Relaxed structures from a DFT study of the asymmetric 51.7° grain boundary (6 -8 5)/(2 0 -1) (Σ25) in CsCl-type RuAl

They can include metastable forms and reference structures, such as a clean host or a free molecule. Learned potentials proposed many of the starting structures, and made any amorphous part.

A form of the boundary (115 Al and 115 Ru atoms), relaxed in r2SCAN:
230
Lattice="8.9491 0 0.0083 -0.9943 11.1171 -0.0047 -0.1814 2.4326 31.3419" pbc="T T T"
Ru 0 0 0
Al 4.506 7.593 0.037
Ru 0.977 4.1 0.297
Al 6.454 0.597 0.399
Ru 2.008 8.158 0.481
Al 7.458 4.674 0.7
Ru 3.973 1.177 0.852
Al -0.469 8.74 0.872
Ru 4.983 5.245 1.06
Ru 5.985 9.346 1.245
Al 1.466 1.759 1.256
Al 2.464 5.796 1.519
Ru 7.919 2.335 1.671
Al 3.479 9.926 1.658
Ru 0.003 6.376 1.889
Al 5.446 2.95 2.106
Ru 0.978 10.507 2.1
Al 6.475 6.941 2.244
Ru 2.968 3.491 2.503
Ru 3.989 7.544 2.546
Al 7.423 11.075 2.557
Ru 5.942 0.589 2.917
Al 0.492 4.065 2.874
Al 1.495 8.121 2.977
Al 3.442 1.179 3.366
Ru 6.963 4.623 3.397
Ru 7.933 8.684 3.381
Al 4.47 5.229 3.54
Al 5.446 9.308 3.633
Ru 0.93 1.702 3.761
Al 7.415 2.251 4.227
Ru 2.97 9.93 4.158
Ru 2.027 5.711 4.287
Al -0.44 6.334 4.415
Al 0.413 10.469 4.533
Ru 4.949 3.098 4.903
Ru 5.928 6.895 4.892
Al 3.52 7.603 4.886
Al 2.441 3.297 5.031
Ru 6.776 10.915 5.178
Al 5.349 0.624 5.324
Ru 1.048 8.12 5.501
Ru 0.018 3.94 5.586
Al 7.561 8.527 5.77
Ru 2.883 0.999 5.908
Ru 6.713 4.87 6.081
Ru 5.079 9.119 6.13
Al 0.334 1.413 6.194
Al 4.225 5.295 6.462
Al 2.681 9.788 6.606
Ru 6.946 2.428 6.85
Ru 2.647 7.114 7.133
Ru 0.179 10.176 7.056
Al 1.648 4.866 7.43
Al 4.088 2.612 7.461
Al -0.057 7.211 7.698
Ru 6.328 6.92 7.79
Al 6.829 9.619 7.912
Al 4.842 11.511 7.884
Ru 1.372 2.454 8.128
Ru 8.243 4.648 8.121
Ru 2.357 11.403 8.447
Ru 4.332 9.145 8.484
Al 5.88 4.492 8.893
Al 7.93 2.299 9.15
Al 1.829 8.979 9.085
Al 3.991 6.775 9.177
Al -0.101 11.248 9.244
Ru 3.401 4.352 9.308
Ru 5.402 2.103 9.607
Ru 1.395 6.501 9.589
Ru -0.615 8.753 9.659
Ru 6.343 11.004 9.82
Al 0.928 4.077 10.244
Al 7.864 6.306 10.218
Al 2.903 1.934 10.297
Al 5.89 8.497 10.385
Al 3.859 10.784 10.429
Ru 7.379 3.92 10.971
Ru 5.434 6.055 10.964
Ru 0.432 1.683 11.061
Ru 3.379 8.32 11.075
Ru 1.414 10.535 11.092
Al 4.866 3.658 11.582
Al 2.916 5.844 11.596
Al 6.862 1.495 11.715
Al 0.893 8.071 11.653
Al 7.895 10.299 11.733
Ru 4.382 1.245 12.338
Ru 2.409 3.449 12.287
Ru 0.426 5.646 12.277
Ru 7.382 7.846 12.327
Ru 5.392 10.096 12.366
Al -0.088 3.238 13.014
Al 6.901 5.435 13.013
Al 4.915 7.644 13.006
Al 0.925 12.114 13.041
Al 2.925 9.901 13.058
Ru 4.395 5.217 13.633
Ru 6.372 3.014 13.668
Ru 2.412 7.425 13.659
Ru 0.435 9.637 13.702
Ru 7.382 11.889 13.683
Al 3.889 2.786 14.322
Al 1.905 4.991 14.302
Al -0.076 7.192 14.313
Al 6.889 9.428 14.331
Al 4.894 11.66 14.33
Ru 1.417 2.559 15.003
Ru 8.372 4.776 15.013
Ru 6.391 6.992 15.021
Ru 4.412 9.202 15.022
Ru 2.413 11.445 15.029
Al 7.878 2.32 15.664
Al 5.866 4.558 15.659
Al 3.901 6.77 15.671
Al 1.937 8.981 15.684
Al -0.075 11.219 15.679
Ru 5.39 2.094 16.314
Ru 3.39 4.337 16.321
Ru 1.412 6.547 16.322
Ru -0.57 8.763 16.33
Ru 6.386 10.98 16.34
Al 2.909 1.879 17.012
Al 0.914 4.111 17.011
Al 7.879 6.347 17.03
Al 5.898 8.548 17.04
Al 3.914 10.754 17.021
Ru 7.367 3.902 17.641
Ru 0.421 1.651 17.66
Ru 5.391 6.114 17.684
Ru 3.407 8.323 17.71
Ru 1.43 10.525 17.675
Al 6.877 1.425 18.302
Al 4.877 3.638 18.285
Al 2.887 5.895 18.337
Al 0.902 8.104 18.33
Al 7.891 10.301 18.329
Ru 2.411 3.443 18.977
Ru 0.421 5.693 19.016
Ru 3.42 12.294 19.005
Ru 7.376 7.893 19.065
Ru 5.394 10.09 19.056
Al -0.092 3.24 19.61
Al 0.94 12.044 19.628
Al 6.909 5.468 19.69
Al 4.886 7.695 19.747
Al 2.936 9.881 19.761
Ru 6.389 3.004 20.25
Ru 4.423 5.219 20.268
Ru 7.371 11.856 20.282
Ru 2.368 7.484 20.378
Ru 0.423 9.619 20.371
Al 3.943 2.755 20.914
Al 1.912 5.043 20.958
Al 4.9 11.605 21.046
Al -0.062 7.233 21.125
Al 6.875 9.462 21.099
Ru 1.46 2.535 21.523
Ru 8.417 4.786 21.684
Ru 2.4 11.437 21.736
Ru 6.407 7.038 21.754
Ru 4.402 9.187 22.035
Al 7.903 2.291 22.099
Al 3.812 6.764 22.166
Al -0.127 11.24 22.193
Al 5.974 4.561 22.258
Al 1.922 9.047 22.45
Ru 5.445 2.137 22.896
Ru 3.471 4.394 22.859
Ru -0.441 8.891 23.222
Ru 6.431 11.085 23.215
Al 0.973 3.92 23.43
Al 2.961 2.028 23.459
Al 7.859 6.328 23.645
Ru 1.475 6.619 23.553
Al 6.154 8.673 23.913
Al 3.714 10.927 23.881
Ru 5.156 6.425 24.21
Ru 7.624 3.364 24.287
Ru 0.856 11.111 24.493
Al 5.121 3.751 24.737
Al 3.578 8.244 24.881
Al 7.469 12.126 25.149
Ru 2.723 4.42 25.213
Ru 1.089 8.67 25.262
Ru 4.92 12.54 25.435
Al 0.241 5.012 25.573
Ru 6.754 5.419 25.842
Ru 7.784 9.599 25.756
Al 2.454 12.915 26.019
Ru 1.026 2.624 26.165
Al 5.362 10.242 26.312
Ru 2.854 10.441 26.44
Al 4.282 5.936 26.457
Ru 1.874 6.644 26.451
Al 7.389 3.071 26.81
Al 8.243 7.205 26.928
Ru 5.775 7.828 27.056
Al 0.387 11.289 27.116
Ru 4.832 3.609 27.185
Ru 6.873 11.837 27.582
Al 2.356 4.231 27.71
Al 3.333 8.31 27.803
Ru 0.839 8.916 27.946
Ru -0.13 4.855 27.962
Al 4.361 12.36 27.977
Al 6.308 5.418 28.366
Ru 1.86 12.951 28.426
Al 7.31 9.474 28.469
Al 0.38 2.464 28.786
Ru 3.813 5.995 28.797
Ru 4.835 10.048 28.839
Al 1.328 6.598 29.099
Ru 6.824 3.032 29.243
Al 2.357 10.589 29.237
Ru 7.799 7.163 29.454
Al 4.323 3.613 29.685
Ru -0.117 11.204 29.672
Al 5.338 7.744 29.824
Ru 1.817 4.193 30.098
Al 6.336 11.78 30.087
Ru 2.819 8.295 30.283
Al 8.272 4.799 30.471
Ru 3.829 12.362 30.491
Al 0.345 8.865 30.643
Ru 5.795 5.381 30.862
Al 1.349 12.943 30.944
Ru 6.825 9.439 31.046
Al 3.296 5.946 31.306

A form of the boundary (123 Al and 123 Ru atoms), relaxed in r2SCAN:
246
Lattice="8.9491 0 0.0031 -0.9943 11.1171 0.0051 3.7563 -0.1823 33.372" pbc="T T T"
Al 0.479 2.055 0.188
Ru 4.983 9.642 0.241
Al 1.484 6.112 0.382
Ru 6.943 2.633 0.559
Al 2.494 10.241 0.635
Ru 7.977 6.716 0.793
Al 4.444 3.212 1.04
Al 5.51 7.282 1.142
Ru -0.004 10.806 1.071
Ru 1.974 3.782 1.386
Al 7.452 0.279 1.455
Ru 3.019 7.859 1.474
Al 8.441 4.352 1.779
Ru 4.96 0.857 1.891
Al 0.528 8.437 1.97
Ru 5.968 4.934 2.161
Al 2.47 1.452 2.303
Ru 6.993 9.033 2.34
Al 3.468 5.494 2.582
Ru 8.926 2.001 2.723
Al 4.489 9.611 2.76
Ru 1.007 6.07 2.94
Al 6.42 2.595 3.115
Ru 1.987 10.207 3.153
Al 7.485 6.644 3.339
Ru 3.946 3.198 3.588
Al -0.508 10.767 3.643
Ru 4.993 7.225 3.65
Al 2.559 7.819 3.861
Ru 6.96 0.258 3.978
Al 1.462 3.77 3.957
Al 4.463 0.854 4.412
Ru 7.905 4.258 4.36
Ru 0.095 8.353 4.537
Al 5.433 4.892 4.729
Ru 1.947 1.451 4.845
Al 6.478 8.964 4.76
Al 8.427 1.953 5.312
Ru 2.913 5.555 5.339
Ru 3.915 9.546 5.288
Al 0.421 5.899 5.411
Al 1.405 10.303 5.575
Ru 5.927 2.657 5.848
Ru 6.942 6.568 5.917
Al 4.611 7.166 6.043
Al 3.456 3.196 6.169
Ru 7.853 10.624 6.246
Al 2.003 7.862 6.343
Al 6.411 0.239 6.361
Ru 1.017 3.639 6.658
Al 8.384 8.224 6.863
Ru 3.912 0.84 6.973
Al 7.627 4.523 7.119
Al 1.344 1.125 7.338
Ru 6 8.841 7.254
Ru 5.127 4.974 7.606
Al 3.724 9.705 7.727
Ru 7.795 2.136 7.924
Ru 1.269 9.646 8.034
Ru 3.425 7.271 8.151
Al 2.682 4.846 8.337
Ru 5.21 2.517 8.381
Al 0.899 7.013 8.815
Al 6.769 0.165 8.939
Ru 7.294 6.82 8.899
Al 7.825 9.491 8.919
Ru 2.507 2.364 9.106
Ru 9.29 4.481 9.17
Ru 4.312 0.226 9.495
Ru 5.295 8.96 9.611
Al 6.861 4.363 9.847
Al 4.909 6.451 9.981
Al 1.85 -0.038 10.113
Al 8.954 2.139 10.126
Al 2.776 8.812 10.13
Ru 4.378 4.051 10.405
Ru 6.371 1.953 10.62
Ru 2.392 6.287 10.649
Ru 9.299 8.588 10.695
Ru 7.309 10.85 10.838
Al 8.82 6.127 11.235
Al 1.881 3.893 11.256
Al 3.858 1.733 11.407
Al 6.9 8.302 11.402
Al 4.815 10.642 11.483
Ru 6.364 5.883 11.926
Ru 1.397 1.486 12.044
Ru 8.33 3.728 11.971
Ru 4.361 8.113 12.037
Ru 2.364 10.37 12.07
Al 5.835 3.49 12.618
Al 3.887 5.664 12.634
Al 1.87 7.892 12.67
Al 8.863 10.12 12.744
Al 7.85 1.316 12.757
Ru 3.366 3.28 13.317
Ru 1.383 5.463 13.304
Ru 5.372 1.075 13.378
Ru 8.353 7.66 13.35
Ru 6.363 9.912 13.381
Al 2.888 0.819 14.047
Al 9.823 3.051 14.011
Al 7.852 5.255 13.998
Al 5.879 7.452 14.003
Al 3.884 9.712 14.034
Ru 9.35 0.59 14.695
Ru 7.334 2.844 14.695
Ru 5.366 5.027 14.654
Ru 3.38 7.251 14.674
Ru 1.406 9.459 14.708
Al 2.871 4.815 15.329
Al 9.844 7.014 15.341
Al 6.859 0.369 15.358
Al 4.848 2.604 15.354
Al 7.863 9.24 15.35
Ru 4.373 0.146 16.028
Ru 2.372 2.381 16.012
Ru 9.336 4.591 16.026
Ru 7.362 6.798 16.023
Ru 5.373 9.019 16.015
Al 1.884 -0.083 16.685
Al 8.828 2.146 16.673
Al 6.831 4.364 16.709
Al 4.88 6.571 16.671
Al 2.883 8.789 16.708
Ru 6.338 1.916 17.365
Ru 4.349 4.136 17.357
Ru 2.375 6.344 17.355
Ru 9.339 8.554 17.368
Ru 7.338 10.788 17.352
Al 3.848 1.695 18.03
Al 1.867 3.921 18.04
Al 6.863 8.33 18.026
Al 4.852 10.565 18.022
Al 8.84 6.12 18.051
Ru 10.305 1.476 18.673
Ru 8.331 3.684 18.707
Ru 6.345 5.908 18.726
Ru 4.377 8.091 18.686
Ru 2.361 10.344 18.686
Al 7.827 1.223 19.346
Al 8.823 10.116 19.333
Al 5.832 3.483 19.378
Al 3.859 5.68 19.382
Al 1.888 7.884 19.369
Ru 5.348 1.023 19.999
Ru 3.358 3.275 20.03
Ru 6.339 9.86 20.002
Ru 10.328 5.472 20.076
Ru 8.345 7.655 20.063
Al 2.848 0.815 20.636
Al 3.861 9.619 20.624
Al 9.842 3.042 20.71
Al 7.824 5.271 20.746
Al 5.876 7.445 20.762
Ru 9.347 0.565 21.31
Ru 7.35 2.822 21.344
Ru 10.314 9.449 21.336
Ru 3.381 7.207 21.409
Ru 5.347 5.052 21.455
Al 6.896 0.293 21.898
Al 4.811 2.633 21.978
Al 7.853 9.202 21.973
Al 2.891 4.808 22.145
Al 9.83 7.042 22.124
Ru 4.402 0.085 22.542
Ru 2.412 2.346 22.685
Ru 9.319 4.648 22.731
Ru 5.34 8.982 22.76
Ru 7.333 6.884 22.975
Al 8.936 2.123 23.25
Al 2.757 8.795 23.255
Al 9.861 10.972 23.267
Al 6.802 4.484 23.399
Al 4.85 6.572 23.533
Ru 6.416 1.975 23.769
Ru 7.4 10.709 23.886
Ru 2.421 6.454 24.21
Ru 9.204 8.571 24.274
Al 4.942 10.77 24.441
Al 3.886 1.444 24.461
Ru 4.417 4.115 24.482
Al 10.812 3.921 24.565
Al 9.029 6.088 25.043
Ru 6.501 8.418 25
Ru 8.286 3.664 25.229
Ru 10.442 1.289 25.346
Ru 3.916 8.799 25.456
Al 7.987 1.23 25.653
Ru 6.584 5.961 25.774
Al 10.367 9.81 26.042
Ru 5.711 2.094 26.126
Al 4.084 6.411 26.261
Ru 7.799 10.095 26.407
Al 3.327 2.71 26.517
Ru 10.694 7.296 26.723
Al 9.708 3.073 27.037
Al 5.3 10.695 27.02
Ru 3.858 0.31 27.135
Al 8.255 7.738 27.211
Al 7.1 3.768 27.337
Ru 4.769 4.367 27.463
Ru 5.784 8.277 27.532
Al 10.306 0.632 27.805
Al 11.29 5.036 27.97
Ru 8.798 5.38 28.041
Ru 7.796 1.389 28.093
Al 3.284 8.982 28.069
Ru 9.764 9.484 28.535
Al 5.233 1.971 28.621
Al 6.278 6.043 28.651
Ru 11.616 2.581 28.843
Ru 3.806 6.677 29.02
Al 7.248 10.081 28.968
Al 10.249 7.165 29.423
Ru 4.752 10.677 29.402
Al 9.152 3.116 29.519
Al 12.219 0.167 29.737
Ru 6.718 3.71 29.73
Ru 7.765 7.736 29.792
Al 4.227 4.291 30.041
Ru 9.725 0.728 30.227
Al 5.291 8.339 30.265
Ru 10.704 4.865 30.44
Al 7.222 1.324 30.621
Ru 2.785 8.934 30.658
Al 8.243 5.44 30.798
Ru 4.719 1.901 31.04
Al 9.241 9.483 31.077
Ru 5.743 6.001 31.219
Al 11.183 2.498 31.41
Ru 6.751 10.078 31.489
Al 3.271 6.583 31.601
Ru 8.692 3.076 31.906
Al 4.259 10.656 31.926
Ru 9.737 7.153 31.994
Al 6.201 3.653 32.238
Ru 11.715 0.129 32.309
Al 7.267 7.723 32.341
Ru 3.734 4.219 32.587
Al 9.217 0.693 32.746
Ru 4.768 8.302 32.821
Al 10.227 4.822 32.998
Ru 6.728 1.293 33.14
Al 11.232 8.88 33.192
Ru 7.734 5.376 33.372
